Relaxed structures from a DFT study of interstitial N inside the layer in free-standing monolayer 2H-MoTe2

They can include metastable forms and reference structures, such as a clean host or a free molecule. Learned potentials proposed many of the starting structures, and made any amorphous part.

A slab (Mo36NTe72, charge +2, net moment 1 μB), relaxed in r2SCAN+rVV10:
109
Lattice="21.2375 0 0 -10.6187 18.3922 0 0 0 20" pbc="T T F"
Te 17.592 2.106 8.066
Te -8.757 17.318 8.118
Te 0.068 2.025 8.158
Te 3.557 2.015 8.218
Te 7.084 2.044 8.195
Te 10.603 2.053 8.207
Te 14.117 2.073 8.201
Te -1.797 5.057 8.23
Te 1.755 5.092 8.204
Te 5.302 5.105 8.202
Te 8.832 5.119 8.203
Te 12.354 5.13 8.191
Te 15.882 5.131 8.202
Te -3.545 8.161 8.2
Te -0.007 8.155 8.203
Te 3.538 8.165 8.206
Te 7.071 8.18 8.2
Te 10.602 8.185 8.203
Te 14.143 8.184 8.207
Te -5.297 11.227 8.205
Te -1.757 11.225 8.208
Te 1.784 11.232 8.207
Te 5.317 11.247 8.207
Te 8.849 11.249 8.203
Te 12.391 11.236 8.196
Te -7.045 14.282 8.21
Te -3.512 14.289 8.196
Te 0.02 14.302 8.208
Te 3.553 14.321 8.202
Te 7.087 14.328 8.204
Te 10.653 14.305 8.219
Te 8.899 17.321 8.157
Te -5.272 17.353 8.209
Te -1.752 17.367 8.204
Te 1.778 17.382 8.198
Te 5.341 17.421 8.231
Mo 7.102 0.008 10
Mo 10.631 0.004 10
Mo 14.147 0.047 10
Mo 17.752 0.2 9.999
N 19.706 0.885 9.997
Mo 19.324 2.921 10
Mo 1.753 3.029 10
Mo 5.318 3.059 10
Mo 8.834 3.075 10
Mo 12.365 3.101 10.001
Mo 15.932 3.063 10.001
Mo -0.012 6.104 10.001
Mo 3.526 6.113 10.001
Mo 7.064 6.139 10.001
Mo 10.6 6.142 10.001
Mo 14.116 6.135 10.001
Mo 17.654 6.117 10.001
Mo -1.774 9.17 10.001
Mo 1.766 9.179 10.001
Mo 5.308 9.198 10.001
Mo 8.835 9.206 10.001
Mo 12.373 9.205 10.001
Mo 15.931 9.184 10.001
Mo 14.163 12.239 10.001
Mo -3.526 12.253 10.001
Mo 0.016 12.252 10.001
Mo 3.553 12.275 10.001
Mo 7.09 12.283 10.001
Mo 10.629 12.257 10.001
Mo -5.273 15.306 10.001
Mo -1.756 15.321 10.001
Mo 1.791 15.344 10.001
Mo -8.806 15.351 10.001
Mo 5.326 15.35 10.001
Mo 8.873 15.362 10.001
Mo -10.425 18.28 9.999
Mo -7.079 18.344 10
Te 0.067 2.024 11.841
Te 3.557 2.015 11.782
Te 7.084 2.044 11.806
Te 10.603 2.053 11.794
Te 14.117 2.073 11.801
Te -1.797 5.056 11.772
Te 1.755 5.092 11.797
Te 5.302 5.105 11.799
Te 8.831 5.119 11.799
Te 12.354 5.13 11.811
Te 15.882 5.13 11.8
Te -3.545 8.161 11.803
Te -0.006 8.155 11.799
Te 3.538 8.165 11.796
Te 7.07 8.18 11.802
Te 10.602 8.185 11.799
Te 14.143 8.184 11.796
Te -5.297 11.227 11.798
Te -1.757 11.225 11.794
Te 1.784 11.232 11.795
Te 5.317 11.247 11.795
Te 8.849 11.249 11.8
Te 12.391 11.236 11.807
Te -7.045 14.282 11.792
Te -3.512 14.29 11.805
Te 0.02 14.302 11.793
Te 3.553 14.321 11.799
Te 7.087 14.328 11.797
Te 10.653 14.306 11.783
Te 8.9 17.323 11.842
Te -5.272 17.353 11.791
Te -1.753 17.367 11.797
Te 1.779 17.382 11.803
Te 5.342 17.422 11.77
Te 17.593 2.105 11.934
Te -8.758 17.319 11.881

A slab (Mo36NTe72, charge +2, net moment 1 μB), relaxed in r2SCAN+rVV10:
109
Lattice="21.2375 0 0 -10.6187 18.3922 0 0 0 20" pbc="T T F"
Te -8.777 17.334 8.127
Te 3.559 2.024 8.206
Te 7.085 2.049 8.194
Te 0.055 2.052 8.203
Te 10.604 2.055 8.202
Te 14.115 2.058 8.197
Te 17.591 2.11 8.165
Te -1.786 5.099 8.184
Te 1.761 5.108 8.2
Te 5.308 5.109 8.207
Te 8.84 5.12 8.201
Te 12.367 5.126 8.197
Te 15.899 5.146 8.197
Te -3.541 8.174 8.202
Te 0 8.164 8.209
Te 3.544 8.172 8.202
Te 7.077 8.181 8.198
Te 10.609 8.185 8.201
Te 14.146 8.188 8.202
Te -5.3 11.236 8.203
Te -1.76 11.236 8.204
Te 1.781 11.238 8.203
Te 5.318 11.244 8.202
Te 8.852 11.249 8.207
Te 12.391 11.239 8.194
Te -7.056 14.293 8.211
Te -3.52 14.299 8.196
Te 0.012 14.305 8.204
Te 3.553 14.318 8.209
Te 7.079 14.321 8.2
Te 10.649 14.306 8.207
Te 8.874 17.327 8.202
Te -5.282 17.364 8.211
Te -1.758 17.372 8.203
Te 1.773 17.379 8.202
Te 5.313 17.397 8.184
Mo 7.097 0.015 10
Mo 10.626 0.011 10
Mo 14.168 0.016 10
Mo 17.678 0.056 10
N 19.632 0.927 10
Mo 1.792 3.061 10
Mo 5.317 3.057 10
Mo 8.837 3.076 10
Mo 12.366 3.087 10
Mo 15.872 3.102 10
Mo 19.414 3.06 10
Mo -0.022 6.1 10
Mo 3.529 6.125 10
Mo 7.074 6.141 10
Mo 10.607 6.143 9.999
Mo 14.133 6.146 10
Mo 17.694 6.121 10
Mo -1.771 9.187 10
Mo 1.777 9.189 10
Mo 5.314 9.199 10
Mo 8.842 9.203 9.999
Mo 12.377 9.208 9.999
Mo 15.926 9.192 10
Mo 14.158 12.246 10
Mo -3.529 12.262 10
Mo 0.013 12.259 10
Mo 3.554 12.266 10
Mo 7.082 12.281 10
Mo 10.634 12.267 10
Mo -5.282 15.316 10
Mo -1.761 15.325 10
Mo 1.781 15.339 10
Mo 8.867 15.319 10
Mo -8.825 15.361 10
Mo 5.328 15.369 10
Mo -10.458 18.304 10
Mo -7.092 18.362 10
Te 3.559 2.024 11.793
Te 7.085 2.049 11.806
Te 0.055 2.051 11.797
Te 10.604 2.055 11.797
Te 14.115 2.058 11.802
Te 17.591 2.11 11.835
Te -1.786 5.099 11.815
Te 1.761 5.109 11.8
Te 5.308 5.11 11.792
Te 8.84 5.12 11.798
Te 12.367 5.127 11.802
Te 15.898 5.146 11.802
Te -3.541 8.174 11.797
Te 0 8.164 11.79
Te 3.544 8.172 11.797
Te 7.077 8.181 11.801
Te 10.609 8.185 11.798
Te 14.146 8.188 11.797
Te -5.3 11.236 11.796
Te -1.76 11.236 11.795
Te 1.781 11.238 11.796
Te 5.318 11.244 11.797
Te 8.852 11.249 11.792
Te 12.391 11.239 11.805
Te -7.056 14.292 11.788
Te -3.52 14.298 11.804
Te 0.012 14.305 11.795
Te 3.552 14.318 11.79
Te 7.079 14.321 11.8
Te 10.649 14.306 11.793
Te 8.874 17.327 11.797
Te -5.282 17.364 11.788
Te -1.758 17.372 11.796
Te 1.773 17.379 11.797
Te 5.312 17.397 11.816
Te -8.777 17.334 11.873

A slab (Mo36NTe72, charge +2, net moment 3 μB), relaxed in r2SCAN+rVV10:
109
Lattice="21.2375 0 0 -10.6187 18.3922 0 0 0 20" pbc="T T F"
Te 17.598 2.103 8.134
Te -8.802 17.345 8.136
Te 3.549 2.025 8.215
Te 7.081 2.046 8.198
Te 0.06 2.06 8.157
Te 10.608 2.05 8.201
Te 14.128 2.053 8.201
Te -1.784 5.09 8.187
Te 1.76 5.109 8.209
Te 5.307 5.11 8.205
Te 8.841 5.113 8.203
Te 12.371 5.122 8.203
Te 15.907 5.135 8.2
Te -3.542 8.172 8.206
Te -0.002 8.166 8.207
Te 3.54 8.172 8.2
Te 7.074 8.18 8.205
Te 10.613 8.183 8.204
Te 14.15 8.184 8.2
Te -5.3 11.237 8.206
Te -1.763 11.236 8.202
Te 1.775 11.24 8.21
Te 5.314 11.244 8.201
Te 8.849 11.246 8.205
Te 12.39 11.24 8.198
Te -7.062 14.296 8.21
Te -3.526 14.3 8.2
Te 0.01 14.306 8.202
Te 3.55 14.316 8.208
Te 7.078 14.317 8.209
Te 10.643 14.309 8.214
Te 8.868 17.314 8.159
Te -5.291 17.364 8.21
Te -1.761 17.368 8.206
Te 1.774 17.378 8.207
Te 5.323 17.396 8.186
Mo 7.093 0.009 10.002
Mo 10.619 0.011 10.002
Mo 14.172 0.009 10.001
Mo 17.692 0.054 9.999
N 19.605 0.942 9.998
Mo 19.417 3.044 9.999
Mo 1.767 3.053 10
Mo 5.315 3.062 10.002
Mo 8.841 3.067 10.002
Mo 12.37 3.078 10.001
Mo 15.89 3.092 10
Mo -0.028 6.112 10
Mo 3.534 6.13 10.002
Mo 7.076 6.136 10.003
Mo 10.604 6.141 10.002
Mo 14.141 6.145 10.001
Mo 17.697 6.12 10
Mo -1.769 9.193 10.002
Mo 1.776 9.187 10.002
Mo 5.302 9.202 10.002
Mo 8.845 9.201 10.003
Mo 12.386 9.205 10.002
Mo 15.921 9.194 10.002
Mo 14.16 12.249 10.002
Mo -3.526 12.261 10.002
Mo -0.001 12.265 10.002
Mo 3.553 12.265 10.002
Mo 7.08 12.27 10.002
Mo 10.627 12.261 10.002
Mo -5.291 15.319 10.002
Mo -1.761 15.32 10.002
Mo 1.777 15.333 10.002
Mo 8.862 15.335 10.001
Mo -8.822 15.363 10.001
Mo 5.316 15.366 10.001
Mo -10.496 18.323 10
Mo -7.095 18.353 10.001
Te 3.548 2.025 11.787
Te 7.081 2.046 11.806
Te 0.059 2.06 11.842
Te 10.609 2.05 11.803
Te 14.13 2.053 11.8
Te -1.784 5.088 11.812
Te 1.759 5.108 11.793
Te 5.306 5.109 11.799
Te 8.841 5.113 11.802
Te 12.372 5.121 11.8
Te 15.908 5.135 11.801
Te -3.541 8.171 11.796
Te -0.003 8.165 11.796
Te 3.539 8.172 11.804
Te 7.074 8.18 11.8
Te 10.613 8.183 11.801
Te 14.15 8.183 11.803
Te -5.3 11.237 11.799
Te -1.763 11.235 11.803
Te 1.775 11.24 11.794
Te 5.314 11.245 11.804
Te 8.849 11.246 11.799
Te 12.39 11.24 11.806
Te -7.063 14.297 11.794
Te -3.526 14.3 11.805
Te 0.01 14.306 11.802
Te 3.55 14.317 11.796
Te 7.078 14.318 11.794
Te 10.642 14.31 11.789
Te 8.867 17.316 11.841
Te -5.292 17.365 11.794
Te -1.76 17.368 11.799
Te 1.775 17.378 11.796
Te 5.324 17.397 11.815
Te 17.599 2.103 11.865
Te -8.803 17.346 11.866

A slab (Mo36NTe72, charge +2, net moment 1 μB), relaxed in r2SCAN+rVV10:
109
Lattice="21.2375 0 0 -10.6187 18.3922 0 0 0 20" pbc="T T F"
Te -1.744 5.185 8.15
Te -8.755 17.317 8.097
Te 5.257 17.312 8.149
Te 3.544 2.032 8.203
Te 7.077 2.048 8.191
Te 14.105 2.031 8.19
Te 10.596 2.051 8.192
Te 17.547 2.131 8.205
Te 1.773 5.121 8.202
Te 5.306 5.11 8.197
Te 8.838 5.118 8.187
Te 12.373 5.119 8.21
Te 15.914 5.162 8.19
Te -3.537 8.179 8.218
Te 0.017 8.197 8.198
Te 3.548 8.177 8.191
Te 7.077 8.177 8.191
Te 10.607 8.182 8.187
Te 14.142 8.191 8.193
Te -5.302 11.235 8.192
Te -1.763 11.24 8.195
Te 1.774 11.238 8.197
Te 5.312 11.234 8.191
Te 8.847 11.246 8.198
Te 12.384 11.241 8.191
Te -7.064 14.288 8.206
Te -3.527 14.297 8.194
Te 0.002 14.299 8.194
Te 3.528 14.281 8.198
Te 7.071 14.299 8.202
Te 10.632 14.309 8.203
Te -5.286 17.367 8.205
Te -1.762 17.367 8.192
Te 1.766 17.367 8.217
Te 0.016 2.012 8.266
Te 8.886 17.373 8.267
Mo 7.101 0.009 9.992
Mo 10.609 0.013 9.995
N 18.79 1.414 10.02
Mo 1.794 3.083 10.002
Mo 5.31 3.061 9.993
Mo 8.84 3.079 9.991
Mo 12.367 3.056 9.997
Mo 15.811 3.133 10.006
Mo -1.823 3.233 10.011
Mo -3.515 6.104 10.005
Mo 3.539 6.141 9.995
Mo 7.076 6.135 9.989
Mo 10.6 6.144 9.99
Mo -0.001 6.152 10.003
Mo 14.158 6.154 9.998
Mo -1.754 9.202 9.999
Mo 1.786 9.198 9.996
Mo 5.312 9.197 9.992
Mo 8.846 9.199 9.989
Mo 12.373 9.199 9.991
Mo 15.913 9.198 9.996
Mo 3.546 12.248 9.996
Mo 14.163 12.239 9.993
Mo -3.533 12.254 9.994
Mo 0.004 12.26 9.996
Mo 7.07 12.26 9.995
Mo 10.624 12.266 9.993
Mo -5.289 15.317 9.993
Mo -1.76 15.325 9.994
Mo 1.771 15.31 9.998
Mo 5.289 15.32 10.002
Mo 8.847 15.298 10.002
Mo -8.828 15.351 9.997
Mo -10.37 18.251 10.006
Mo -7.088 18.363 9.997
Mo 3.575 18.386 10.004
Mo 6.908 18.356 10.011
Te 0.025 2.012 11.749
Te 8.89 17.366 11.747
Te 3.553 2.032 11.791
Te 7.078 2.049 11.792
Te 14.097 2.033 11.816
Te 10.59 2.052 11.797
Te 17.542 2.136 11.817
Te 1.78 5.124 11.799
Te 5.311 5.111 11.787
Te 8.837 5.119 11.792
Te 12.366 5.122 11.78
Te 15.909 5.167 11.817
Te -3.54 8.186 11.782
Te 0.019 8.202 11.801
Te 3.552 8.178 11.797
Te 7.08 8.176 11.788
Te 10.605 8.182 11.792
Te 14.137 8.196 11.797
Te -5.304 11.237 11.796
Te -1.765 11.244 11.797
Te 1.774 11.238 11.795
Te 5.313 11.229 11.797
Te 8.849 11.241 11.787
Te 12.385 11.24 11.793
Te -7.061 14.285 11.782
Te -3.527 14.298 11.792
Te -0.002 14.299 11.797
Te 3.524 14.276 11.8
Te 7.071 14.292 11.798
Te 10.637 14.302 11.792
Te -5.282 17.366 11.782
Te -1.765 17.367 11.795
Te 1.759 17.366 11.781
Te -1.742 5.192 11.864
Te -8.746 17.313 11.903
Te 5.251 17.307 11.863

A slab (Mo36NTe72, net moment 1 μB), relaxed in r2SCAN+rVV10:
109
Lattice="21.2375 0 0 -10.6187 18.3922 0 0 0 20" pbc="T T F"
Te 3.558 2.037 8.209
Te 7.086 2.043 8.202
Te 10.615 2.043 8.203
Te 14.144 2.037 8.208
Te 0.076 2.087 8.175
Te 17.625 2.087 8.174
Te -1.768 5.117 8.167
Te 1.773 5.128 8.206
Te 5.312 5.111 8.209
Te 8.85 5.111 8.207
Te 12.389 5.111 8.208
Te 15.928 5.128 8.206
Te -3.536 8.178 8.207
Te 0.001 8.178 8.208
Te 3.544 8.182 8.203
Te 7.081 8.176 8.208
Te 10.62 8.176 8.207
Te 14.158 8.182 8.202
Te -5.306 11.244 8.207
Te -1.768 11.246 8.202
Te 1.771 11.244 8.207
Te 5.308 11.238 8.205
Te 8.851 11.241 8.213
Te 12.393 11.238 8.204
Te -7.076 14.308 8.212
Te -3.536 14.306 8.204
Te 0 14.306 8.204
Te 3.54 14.308 8.213
Te 7.067 14.296 8.212
Te 10.635 14.296 8.211
Te 8.85 17.285 8.177
Te -8.842 17.368 8.171
Te -5.307 17.37 8.211
Te -1.768 17.37 8.208
Te 1.771 17.369 8.211
Te 5.305 17.368 8.171
Mo 7.084 0.005 10.001
Mo 10.619 0.005 10.001
N 19.469 1.024 10
Mo -1.769 3.119 9.999
Mo 1.81 3.09 10
Mo 5.324 3.062 10.001
Mo 8.85 3.066 10.001
Mo 12.378 3.063 10
Mo 15.892 3.089 9.999
Mo -3.515 6.127 9.997
Mo -0.021 6.126 9.998
Mo 3.543 6.146 10
Mo 7.082 6.133 10.002
Mo 10.619 6.133 10.001
Mo 14.157 6.146 9.999
Mo -5.311 9.199 9.999
Mo -1.768 9.206 9.998
Mo 1.776 9.199 10
Mo 5.31 9.198 10.003
Mo 8.851 9.196 10.003
Mo 12.391 9.198 10.002
Mo -7.079 12.259 10.002
Mo -3.535 12.265 10
Mo -0.001 12.265 10.001
Mo 3.543 12.259 10.003
Mo 7.071 12.254 10.005
Mo 10.631 12.255 10.004
Mo -5.301 15.325 10.002
Mo -1.768 15.325 10.001
Mo 1.765 15.325 10.002
Mo 8.851 15.284 10.004
Mo -8.841 15.351 10.003
Mo 5.306 15.351 10.004
Mo -10.573 18.367 10.002
Mo -7.094 18.377 10.002
Mo 3.558 18.377 10.001
Mo 7.036 18.369 10.001
Te 3.557 2.038 11.793
Te 7.086 2.044 11.8
Te 10.616 2.044 11.799
Te 14.144 2.039 11.792
Te 0.075 2.089 11.825
Te 17.626 2.089 11.826
Te -1.768 5.118 11.829
Te 1.772 5.129 11.792
Te 5.311 5.111 11.792
Te 8.851 5.11 11.795
Te 12.39 5.111 11.792
Te 15.929 5.129 11.79
Te -3.536 8.177 11.789
Te -0.001 8.177 11.789
Te 3.542 8.181 11.799
Te 7.081 8.175 11.797
Te 10.621 8.175 11.796
Te 14.16 8.181 11.798
Te -5.305 11.242 11.794
Te -1.768 11.243 11.797
Te 1.769 11.242 11.795
Te 5.306 11.237 11.802
Te 8.851 11.24 11.796
Te 12.395 11.237 11.801
Te -7.075 14.307 11.793
Te -3.535 14.305 11.799
Te -0.001 14.305 11.798
Te 3.539 14.308 11.793
Te 7.066 14.297 11.797
Te 10.635 14.297 11.797
Te 8.85 17.288 11.828
Te -8.841 17.369 11.833
Te -5.307 17.37 11.792
Te -1.768 17.37 11.795
Te 1.771 17.37 11.793
Te 5.305 17.37 11.833

A slab (Mo36NTe72, net moment 3 μB), relaxed in r2SCAN+rVV10:
109
Lattice="21.2375 0 0 -10.6187 18.3922 0 0 0 20" pbc="T T F"
Te 17.594 2.182 8.018
Te -8.811 17.347 8.145
Te 3.553 2.029 8.214
Te 7.087 2.044 8.197
Te 10.622 2.043 8.219
Te 0.066 2.08 8.171
Te 14.144 2.051 8.205
Te -1.781 5.109 8.207
Te 1.77 5.117 8.198
Te 5.309 5.108 8.211
Te 8.847 5.111 8.205
Te 12.379 5.122 8.192
Te 15.911 5.147 8.227
Te -3.539 8.196 8.188
Te -0.006 8.173 8.211
Te 3.539 8.174 8.202
Te 7.078 8.175 8.201
Te 10.619 8.177 8.209
Te 14.157 8.192 8.201
Te -5.301 11.245 8.208
Te -1.766 11.244 8.203
Te 1.769 11.234 8.201
Te 5.306 11.239 8.214
Te 8.857 11.238 8.21
Te 12.4 11.235 8.194
Te -7.064 14.301 8.214
Te -3.528 14.304 8.196
Te 0.009 14.308 8.218
Te 3.527 14.298 8.18
Te 7.071 14.291 8.19
Te 10.656 14.284 8.195
Te 8.849 17.285 8.217
Te -5.294 17.366 8.211
Te -1.764 17.37 8.202
Te 1.771 17.367 8.184
Te 5.362 17.401 8.289
Mo 7.093 0.01 10
Mo 14.101 0.022 10
Mo 17.738 0.357 10
N 19.619 0.996 10
Mo 19.381 3.037 10
Mo 1.793 3.085 10
Mo 5.324 3.056 10
Mo 8.84 3.069 10
Mo 12.394 3.096 10
Mo 15.935 3.069 10
Mo -0.002 6.122 10
Mo 3.533 6.134 10
Mo 7.081 6.136 10
Mo 10.618 6.129 10
Mo -3.536 6.178 10
Mo 14.122 6.16 10
Mo -5.301 9.199 10
Mo -1.782 9.202 10
Mo 1.772 9.195 9.999
Mo 5.308 9.188 10
Mo 8.845 9.194 10
Mo 12.393 9.208 10
Mo 10.648 12.25 10
Mo -3.529 12.271 10
Mo 0.005 12.251 10
Mo 3.522 12.269 9.999
Mo 7.085 12.263 10
Mo 14.158 12.251 10
Mo 5.29 15.242 10
Mo 8.873 15.218 10
Mo -5.285 15.319 10
Mo -1.774 15.33 10
Mo 1.793 15.339 10
Mo -8.834 15.351 10
Mo -10.49 18.341 10
Mo -7.09 18.36 10
Mo 0.009 18.372 10
Te 5.362 17.401 11.71
Te 3.553 2.029 11.785
Te 7.087 2.044 11.803
Te 10.622 2.043 11.78
Te 0.066 2.08 11.829
Te 14.144 2.051 11.795
Te -1.781 5.109 11.792
Te 1.77 5.118 11.801
Te 5.309 5.108 11.789
Te 8.847 5.111 11.794
Te 12.379 5.122 11.807
Te 15.911 5.147 11.772
Te -3.539 8.196 11.811
Te -0.006 8.173 11.788
Te 3.539 8.174 11.797
Te 7.078 8.175 11.798
Te 10.618 8.177 11.79
Te 14.157 8.192 11.798
Te -5.301 11.245 11.792
Te -1.766 11.244 11.796
Te 1.769 11.234 11.798
Te 5.305 11.239 11.785
Te 8.857 11.238 11.79
Te 12.4 11.234 11.806
Te -7.064 14.301 11.785
Te -3.527 14.304 11.804
Te 0.009 14.308 11.781
Te 3.527 14.298 11.819
Te 7.071 14.29 11.81
Te 10.656 14.283 11.805
Te 8.849 17.285 11.783
Te -5.294 17.366 11.789
Te -1.764 17.37 11.797
Te 1.771 17.367 11.815
Te -8.81 17.347 11.855
Te 17.594 2.182 11.982

A slab (Mo36NTe72, charge +1), relaxed in r2SCAN+rVV10:
109
Lattice="21.2375 0 0 -10.6187 18.3922 0 0 0 20" pbc="T T F"
Te 3.562 2.035 8.2
Te 7.087 2.046 8.191
Te 10.613 2.046 8.187
Te 14.139 2.034 8.19
Te 0.073 2.082 8.219
Te 17.632 2.083 8.213
Te -1.766 5.129 8.153
Te 1.776 5.132 8.196
Te 5.313 5.112 8.205
Te 8.85 5.114 8.192
Te 12.388 5.113 8.195
Te 15.928 5.134 8.188
Te -3.537 8.18 8.2
Te 0.006 8.179 8.205
Te 3.549 8.182 8.196
Te 7.083 8.177 8.198
Te 10.618 8.178 8.195
Te 14.155 8.185 8.189
Te -5.307 11.245 8.198
Te -1.765 11.247 8.194
Te 1.775 11.243 8.2
Te 5.312 11.234 8.201
Te 8.852 11.24 8.214
Te 12.392 11.237 8.198
Te -7.078 14.306 8.214
Te -3.536 14.308 8.197
Te 0.003 14.306 8.196
Te 3.545 14.304 8.212
Te 7.066 14.289 8.207
Te 10.638 14.291 8.207
Te 8.852 17.286 8.227
Te -8.831 17.36 8.165
Te -5.307 17.372 8.21
Te -1.768 17.372 8.196
Te 1.772 17.371 8.203
Te 5.297 17.358 8.16
Mo 7.087 0.011 9.993
Mo 10.618 0.011 9.989
N 19.469 1.023 10.004
Mo -1.768 3.144 9.998
Mo 1.833 3.102 10
Mo 5.323 3.059 9.995
Mo 8.851 3.07 9.988
Mo 12.38 3.06 9.986
Mo 15.868 3.103 9.99
Mo -3.515 6.12 9.989
Mo -0.02 6.119 9.994
Mo 3.54 6.144 9.996
Mo 7.085 6.135 9.993
Mo 10.618 6.134 9.988
Mo 14.161 6.146 9.986
Mo -1.767 9.206 9.991
Mo 1.783 9.199 9.995
Mo 5.315 9.195 9.999
Mo 8.852 9.192 9.998
Mo 12.388 9.196 9.993
Mo 15.922 9.199 9.99
Mo -3.535 12.265 9.993
Mo 0.003 12.265 9.994
Mo 3.548 12.254 10
Mo 7.069 12.256 10.006
Mo 10.634 12.257 10.005
Mo 14.157 12.254 9.999
Mo -5.3 15.326 9.999
Mo -1.766 15.328 9.993
Mo 1.768 15.327 9.996
Mo 8.851 15.253 10.01
Mo -8.849 15.354 10.007
Mo 5.315 15.354 10.004
Mo -10.549 18.354 10.007
Mo -7.1 18.381 10.002
Mo 3.565 18.381 9.994
Mo 7.014 18.355 10.003
Te 3.567 2.039 11.799
Te 7.092 2.048 11.793
Te 10.614 2.049 11.788
Te 14.136 2.039 11.789
Te 0.072 2.088 11.785
Te 17.626 2.089 11.779
Te -1.77 5.134 11.834
Te 1.775 5.136 11.797
Te 5.315 5.112 11.784
Te 8.853 5.111 11.787
Te 12.389 5.112 11.777
Te 15.925 5.137 11.788
Te -3.538 8.179 11.778
Te 0.003 8.18 11.781
Te 3.547 8.18 11.797
Te 7.084 8.172 11.795
Te 10.622 8.171 11.791
Te 14.157 8.18 11.789
Te -5.303 11.24 11.79
Te -1.766 11.245 11.79
Te 1.771 11.241 11.793
Te 5.308 11.231 11.803
Te 8.853 11.234 11.793
Te 12.396 11.229 11.8
Te -7.072 14.303 11.79
Te -3.532 14.306 11.793
Te 0.001 14.307 11.792
Te 3.539 14.305 11.788
Te 7.061 14.288 11.809
Te 10.641 14.287 11.81
Te 8.849 17.29 11.791
Te -8.827 17.362 11.847
Te -5.3 17.373 11.787
Te -1.765 17.373 11.787
Te 1.769 17.375 11.782
Te 5.29 17.363 11.841

A slab (Mo36NTe72, charge +1, net moment 2 μB), relaxed in r2SCAN+rVV10:
109
Lattice="21.2375 0 0 -10.6187 18.3922 0 0 0 20" pbc="T T F"
Te 17.601 2.101 8.132
Te -8.797 17.342 8.143
Te 3.552 2.025 8.214
Te 7.084 2.043 8.199
Te 10.609 2.048 8.204
Te 0.062 2.056 8.16
Te 14.129 2.052 8.204
Te -1.781 5.087 8.192
Te 1.764 5.105 8.209
Te 5.307 5.106 8.206
Te 8.842 5.114 8.205
Te 12.373 5.119 8.201
Te 15.907 5.133 8.204
Te -3.539 8.169 8.204
Te -0.002 8.162 8.208
Te 3.541 8.172 8.204
Te 7.077 8.177 8.204
Te 10.612 8.18 8.204
Te 14.151 8.183 8.203
Te -5.301 11.234 8.206
Te -1.761 11.234 8.205
Te 1.778 11.237 8.207
Te 5.314 11.242 8.204
Te 8.851 11.245 8.206
Te 12.392 11.238 8.199
Te -7.06 14.295 8.21
Te -3.523 14.297 8.2
Te 0.01 14.303 8.205
Te 3.55 14.315 8.208
Te 7.081 14.315 8.21
Te 10.642 14.305 8.215
Te 8.871 17.313 8.16
Te -5.29 17.361 8.21
Te -1.759 17.368 8.206
Te 1.776 17.374 8.205
Te 5.324 17.394 8.192
Mo 7.092 0.006 10.001
Mo 10.626 0.005 10.001
Mo 14.168 0.009 10.001
Mo 17.697 0.059 10
N 19.609 0.941 10
Mo 19.418 3.04 10
Mo 1.771 3.05 10
Mo 5.318 3.059 10.001
Mo 8.842 3.069 10.001
Mo 12.37 3.079 10.001
Mo 15.897 3.085 10
Mo -0.021 6.108 10
Mo 3.536 6.127 10.001
Mo 7.074 6.134 10.001
Mo 10.61 6.137 10.001
Mo 14.139 6.142 10
Mo 17.697 6.12 10
Mo -1.769 9.188 10
Mo 1.773 9.187 10
Mo 5.31 9.197 10.001
Mo 8.845 9.201 10.001
Mo 12.383 9.203 10
Mo 15.929 9.19 10
Mo 14.161 12.25 10
Mo -3.53 12.259 10
Mo 0.008 12.258 10
Mo 3.55 12.266 10.001
Mo 7.082 12.268 10.001
Mo 10.63 12.259 10.001
Mo -5.286 15.315 10.001
Mo -1.761 15.322 10.001
Mo 1.778 15.333 10.001
Mo 8.864 15.336 10.001
Mo -8.824 15.353 10.001
Mo 5.32 15.359 10.001
Mo -10.494 18.322 10
Mo -7.088 18.36 10.001
Te 3.552 2.025 11.787
Te 7.084 2.043 11.803
Te 10.609 2.048 11.798
Te 0.061 2.055 11.84
Te 14.129 2.052 11.797
Te -1.781 5.087 11.809
Te 1.763 5.105 11.792
Te 5.307 5.107 11.796
Te 8.842 5.114 11.797
Te 12.373 5.119 11.8
Te 15.907 5.133 11.797
Te -3.538 8.169 11.796
Te -0.002 8.162 11.792
Te 3.541 8.172 11.797
Te 7.077 8.177 11.798
Te 10.612 8.18 11.797
Te 14.151 8.183 11.797
Te -5.301 11.234 11.795
Te -1.761 11.234 11.795
Te 1.778 11.237 11.794
Te 5.314 11.242 11.797
Te 8.851 11.245 11.796
Te 12.392 11.238 11.802
Te -7.06 14.295 11.791
Te -3.523 14.297 11.801
Te 0.01 14.303 11.796
Te 3.55 14.315 11.793
Te 7.081 14.315 11.792
Te 10.642 14.306 11.787
Te 8.871 17.313 11.841
Te -5.29 17.361 11.791
Te -1.759 17.368 11.795
Te 1.776 17.374 11.797
Te 5.324 17.394 11.809
Te 17.601 2.101 11.868
Te -8.797 17.342 11.859
